Relaxed structures: P6/mmm Li3N(10-10) on R-3m KPrO2(0001)

5 cells of Li3N(10-10) on 6 of KPrO2(0001), with [1-210] along [11-20]; the film is strained by +1.0% and −1.6% in the plane and +0.3% along its normal. The learned potential PET-MAD placed the film on the substrate, for up to three pairs of terminations. DFT then relaxed up to 6 Å on each side of the interface, with the rest of the substrate held and the rest of the film rigid, and the same atoms of each slab alone.

The interface (18 K, 120 Li, 40 N, 36 O and 18 Pr atoms), relaxed in r2SCAN+rVV10:
232
Lattice="-1.8235 3.1584 0 -16.4117 -9.4753 0 0 0 57.6" pbc="T T F"
K -14.761 -6.418 6.781
K -9.291 -3.26 6.781
K -3.82 -0.102 6.781
O -12.877 -7.433 8.361
O -7.406 -4.274 8.361
O -1.935 -1.116 8.361
O -16.357 -7.336 8.556
O -10.886 -4.178 8.556
O -5.415 -1.019 8.556
Pr -12.764 -5.26 9.514
Pr -7.294 -2.102 9.514
Pr -1.823 1.057 9.514
Pr -14.604 -8.428 9.771
Pr -9.133 -5.269 9.771
Pr -3.663 -2.111 9.771
O -11.004 -6.353 10.842
O -5.533 -3.195 10.842
O -0.063 -0.036 10.842
O -14.548 -6.291 10.929
O -9.077 -3.133 10.929
O -3.607 0.026 10.929
K -16.412 -7.37 12.754
K -12.765 -7.37 12.754
K -10.941 -4.211 12.754
K -7.294 -4.211 12.754
K -5.471 -1.053 12.754
K -1.823 -1.053 12.754
O -14.588 -8.422 14.642
O -12.765 -5.264 14.642
O -9.118 -5.264 14.642
O -7.294 -2.106 14.642
O -3.647 -2.106 14.642
O -1.823 1.053 14.642
Pr -14.588 -6.317 15.857
Pr -10.941 -6.317 15.857
Pr -9.118 -3.158 15.857
Pr -5.471 -3.158 15.857
Pr -3.647 0 15.857
Pr 0 0 15.857
O -16.412 -7.37 17.072
O -12.765 -7.37 17.072
O -10.941 -4.211 17.072
O -7.294 -4.211 17.072
O -5.471 -1.053 17.072
O -1.823 -1.053 17.072
K -14.588 -8.422 18.96
K -12.765 -5.264 18.96
K -9.118 -5.264 18.96
K -7.294 -2.106 18.96
K -3.647 -2.106 18.96
K -1.823 1.053 18.96
O -14.643 -6.351 20.835
O -9.16 -3.186 20.77
O -3.67 -0.016 20.805
O -12.713 -3.132 20.877
O -7.225 0.037 20.854
O -18.157 -6.275 20.953
Pr -9.097 -1.044 21.905
Pr -14.575 -4.207 21.958
Pr -3.627 2.114 21.974
Pr -10.947 -4.218 22.164
Pr -5.478 -1.06 22.156
Pr -16.42 -7.378 22.258
O -7.349 -2.14 23.12
O -12.803 -5.289 23.164
O -1.9 1.006 23.216
O -10.821 -2.04 23.319
O -5.387 1.097 23.348
O -16.279 -5.192 23.433
K -8.94 -3.062 24.8
K -14.34 -6.18 24.906
K -3.572 0.037 24.88
Li -6.669 0.343 26.702
Li -16.656 -5.422 26.814
Li -13.098 -3.37 26.752
Li -3.155 2.371 26.924
Li -10.053 -1.61 27.1
Li -7.346 -2.155 27.802
Li -17.198 -7.843 27.922
N -15.566 -6.901 27.883
Li -13.918 -5.951 27.895
N -12.278 -5.004 27.894
Li -10.649 -4.062 27.936
N -5.709 -1.211 27.867
Li -4.073 -0.267 27.902
N -2.424 0.686 27.92
N -8.995 -3.106 27.959
Li -16.397 -5.276 28.924
Li -13.214 -3.439 28.905
Li -6.603 0.378 28.876
Li -3.439 2.205 28.983
Li -9.693 -1.405 29.08
Li -15.599 -6.921 29.976
Li -12.291 -5.012 29.978
Li -9.128 -3.184 30.001
Li -5.762 -1.242 29.963
Li -2.378 0.711 29.991
Li -18.113 -6.267 31.013
N -16.473 -5.32 31.019
Li -14.834 -4.374 31.033
N -13.195 -3.428 31.02
Li -11.56 -2.483 31.028
N -6.635 0.36 31.02
Li -4.992 1.308 31.031
N -3.344 2.26 31.031
N -9.917 -1.535 31.055
Li -8.268 -0.583 31.083
Li -15.559 -6.898 32.069
Li -12.276 -5.003 32.069
Li -8.994 -3.108 32.069
Li -5.712 -1.213 32.069
Li -2.429 0.682 32.069
Li -16.47 -5.318 33.111
Li -13.187 -3.423 33.111
Li -9.905 -1.528 33.111
Li -6.623 0.367 33.111
Li -3.34 2.262 33.111
Li -17.202 -7.849 34.158
N -15.563 -6.903 34.158
Li -13.92 -5.954 34.158
N -12.28 -5.008 34.158
Li -10.637 -4.059 34.158
N -8.998 -3.113 34.158
Li -7.355 -2.164 34.158
N -5.716 -1.218 34.158
Li -4.073 -0.269 34.158
N -2.433 0.678 34.158
Li -16.471 -5.319 35.206
Li -13.188 -3.424 35.206
Li -9.906 -1.529 35.206
Li -6.624 0.366 35.206
Li -3.341 2.261 35.206
Li -15.558 -6.897 36.248
Li -12.275 -5.002 36.248
Li -8.993 -3.107 36.248
Li -5.711 -1.212 36.248
Li -2.429 0.683 36.248
Li -18.114 -6.27 37.295
N -16.474 -5.324 37.295
Li -14.831 -4.375 37.295
N -13.192 -3.428 37.295
Li -11.549 -2.48 37.295
N -9.91 -1.533 37.295
Li -8.267 -0.585 37.295
N -6.627 0.362 37.295
Li -4.984 1.31 37.295
N -3.345 2.257 37.295
Li -15.559 -6.898 38.343
Li -12.276 -5.003 38.343
Li -8.994 -3.108 38.343
Li -5.712 -1.213 38.343
Li -2.429 0.682 38.343
Li -16.47 -5.318 39.386
Li -13.187 -3.423 39.386
Li -9.905 -1.528 39.386
Li -6.623 0.367 39.386
Li -3.34 2.262 39.386
Li -17.202 -7.849 40.432
N -15.563 -6.903 40.432
Li -13.92 -5.954 40.432
N -12.28 -5.008 40.432
Li -10.637 -4.059 40.432
N -8.998 -3.113 40.432
Li -7.355 -2.164 40.432
N -5.716 -1.218 40.432
Li -4.073 -0.269 40.432
N -2.433 0.678 40.432
Li -16.471 -5.319 41.48
Li -13.188 -3.424 41.48
Li -9.906 -1.529 41.48
Li -6.624 0.366 41.48
Li -3.341 2.261 41.48
Li -15.558 -6.897 42.523
Li -12.275 -5.002 42.523
Li -8.993 -3.107 42.523
Li -5.711 -1.212 42.523
Li -2.429 0.683 42.523
Li -18.114 -6.27 43.569
N -16.474 -5.324 43.57
Li -14.831 -4.375 43.569
N -13.192 -3.428 43.57
Li -11.549 -2.48 43.569
N -9.91 -1.533 43.57
Li -8.267 -0.585 43.569
N -6.627 0.362 43.57
Li -4.984 1.31 43.569
N -3.345 2.257 43.57
Li -15.559 -6.898 44.617
Li -12.276 -5.003 44.617
Li -8.994 -3.108 44.617
Li -5.712 -1.213 44.617
Li -2.429 0.682 44.617
Li -16.47 -5.318 45.66
Li -13.187 -3.423 45.66
Li -9.905 -1.528 45.66
Li -6.623 0.367 45.66
Li -3.34 2.262 45.66
Li -17.204 -7.852 46.687
N -15.566 -6.905 46.684
Li -13.922 -5.957 46.687
N -12.284 -5.01 46.684
Li -10.64 -4.062 46.687
N -9.001 -3.115 46.684
Li -7.357 -2.167 46.687
N -5.719 -1.22 46.684
Li -4.075 -0.272 46.687
N -2.437 0.675 46.684
Li -16.483 -5.324 47.733
Li -13.201 -3.429 47.733
Li -9.918 -1.534 47.733
Li -6.636 0.361 47.733
Li -3.353 2.256 47.733
Li -15.563 -6.901 48.746
Li -12.281 -5.006 48.746
Li -8.998 -3.111 48.746
Li -5.716 -1.216 48.746
Li -2.434 0.679 48.746
N -16.479 -5.327 49.787
N -13.197 -3.432 49.787
N -9.915 -1.537 49.787
N -6.632 0.358 49.787
N -3.35 2.253 49.787
Li -18.117 -6.276 49.855
Li -14.835 -4.381 49.855
Li -11.553 -2.486 49.855
Li -8.27 -0.591 49.855
Li -4.988 1.304 49.855
Li -15.569 -6.908 50.841
Li -12.286 -5.013 50.841
Li -9.004 -3.118 50.841
Li -5.722 -1.223 50.841
Li -2.439 0.672 50.841

The strained slab of P6/mmm Li3N(10-10) alone (120 Li and 40 N atoms), relaxed in r2SCAN+rVV10:
160
Lattice="-1.8235 3.1584 0 -16.4117 -9.4753 0 0 0 38.4" pbc="T T F"
Li -16.466 -5.332 7.226
Li -13.195 -3.446 7.226
Li -9.906 -1.545 7.229
Li -6.628 0.348 7.225
Li -3.35 2.242 7.227
Li -17.195 -7.86 8.204
Li -13.912 -5.964 8.216
Li -10.629 -4.068 8.206
Li -7.347 -2.173 8.212
Li -4.066 -0.279 8.211
N -15.555 -6.909 8.276
N -12.273 -5.013 8.276
N -8.99 -3.118 8.277
N -5.709 -1.223 8.276
N -2.428 0.67 8.276
Li -16.455 -5.319 9.321
Li -13.154 -3.41 9.322
Li -9.874 -1.519 9.322
Li -6.597 0.374 9.321
Li -3.32 2.263 9.321
Li -15.582 -6.921 10.329
Li -12.309 -5.029 10.329
Li -9.032 -3.139 10.331
Li -5.74 -1.237 10.33
Li -2.44 0.666 10.329
Li -18.107 -6.275 11.382
N -16.469 -5.327 11.377
Li -14.827 -4.38 11.376
N -13.188 -3.431 11.377
Li -11.545 -2.486 11.381
N -9.907 -1.538 11.379
Li -8.263 -0.591 11.378
N -6.622 0.359 11.377
Li -4.978 1.306 11.377
N -3.337 2.255 11.378
Li -15.543 -6.892 12.402
Li -12.261 -4.997 12.402
Li -8.978 -3.102 12.402
Li -5.696 -1.207 12.402
Li -2.413 0.688 12.402
Li -16.454 -5.312 13.444
Li -13.171 -3.417 13.444
Li -9.889 -1.522 13.444
Li -6.607 0.373 13.444
Li -3.324 2.268 13.444
Li -17.186 -7.843 14.491
N -15.547 -6.897 14.491
Li -13.904 -5.948 14.491
N -12.264 -5.002 14.491
Li -10.621 -4.053 14.491
N -8.982 -3.107 14.491
Li -7.339 -2.158 14.491
N -5.7 -1.211 14.491
Li -4.057 -0.263 14.491
N -2.417 0.684 14.491
Li -16.455 -5.313 15.539
Li -13.172 -3.418 15.539
Li -9.89 -1.523 15.539
Li -6.608 0.373 15.539
Li -3.325 2.268 15.539
Li -15.542 -6.891 16.582
Li -12.259 -4.996 16.582
Li -8.977 -3.101 16.582
Li -5.695 -1.206 16.582
Li -2.413 0.689 16.582
Li -18.098 -6.264 17.628
N -16.458 -5.317 17.628
Li -14.816 -4.369 17.628
N -13.176 -3.422 17.628
Li -11.533 -2.474 17.628
N -9.894 -1.527 17.628
Li -8.251 -0.579 17.628
N -6.611 0.368 17.628
Li -4.968 1.316 17.628
N -3.329 2.263 17.628
Li -15.543 -6.892 18.676
Li -12.261 -4.997 18.676
Li -8.978 -3.102 18.676
Li -5.696 -1.207 18.676
Li -2.413 0.688 18.676
Li -16.454 -5.312 19.719
Li -13.171 -3.417 19.719
Li -9.889 -1.522 19.719
Li -6.607 0.373 19.719
Li -3.324 2.268 19.719
Li -17.186 -7.843 20.765
N -15.547 -6.897 20.766
Li -13.904 -5.948 20.765
N -12.264 -5.002 20.766
Li -10.621 -4.053 20.765
N -8.982 -3.107 20.766
Li -7.339 -2.158 20.765
N -5.7 -1.211 20.766
Li -4.057 -0.263 20.765
N -2.417 0.684 20.766
Li -16.455 -5.313 21.814
Li -13.172 -3.418 21.814
Li -9.89 -1.523 21.814
Li -6.608 0.373 21.814
Li -3.325 2.268 21.814
Li -15.542 -6.891 22.856
Li -12.259 -4.996 22.856
Li -8.977 -3.101 22.856
Li -5.695 -1.206 22.856
Li -2.413 0.689 22.856
Li -18.098 -6.264 23.903
N -16.458 -5.317 23.903
Li -14.816 -4.369 23.903
N -13.176 -3.422 23.903
Li -11.533 -2.474 23.903
N -9.894 -1.527 23.903
Li -8.251 -0.579 23.903
N -6.611 0.368 23.903
Li -4.968 1.316 23.903
N -3.329 2.263 23.903
Li -15.543 -6.892 24.951
Li -12.261 -4.997 24.951
Li -8.978 -3.102 24.951
Li -5.696 -1.207 24.951
Li -2.413 0.688 24.951
Li -16.454 -5.312 25.993
Li -13.171 -3.417 25.993
Li -9.889 -1.522 25.993
Li -6.607 0.373 25.993
Li -3.324 2.268 25.993
Li -17.188 -7.846 27.02
N -15.55 -6.899 27.018
Li -13.906 -5.951 27.02
N -12.268 -5.004 27.018
Li -10.624 -4.056 27.02
N -8.985 -3.109 27.018
Li -7.341 -2.161 27.02
N -5.703 -1.214 27.018
Li -4.059 -0.266 27.02
N -2.421 0.681 27.018
Li -16.467 -5.318 28.066
Li -13.185 -3.423 28.066
Li -9.902 -1.528 28.066
Li -6.62 0.367 28.066
Li -3.337 2.262 28.066
Li -15.547 -6.895 29.08
Li -12.265 -5 29.08
Li -8.982 -3.105 29.08
Li -5.7 -1.21 29.08
Li -2.418 0.685 29.08
N -16.463 -5.321 30.121
N -13.181 -3.426 30.121
N -9.899 -1.531 30.121
N -6.616 0.364 30.121
N -3.334 2.259 30.121
Li -18.101 -6.27 30.188
Li -14.819 -4.375 30.188
Li -11.537 -2.48 30.188
Li -8.254 -0.585 30.188
Li -4.972 1.311 30.188
Li -15.553 -6.902 31.175
Li -12.27 -5.007 31.175
Li -8.988 -3.112 31.175
Li -5.706 -1.217 31.175
Li -2.423 0.678 31.175
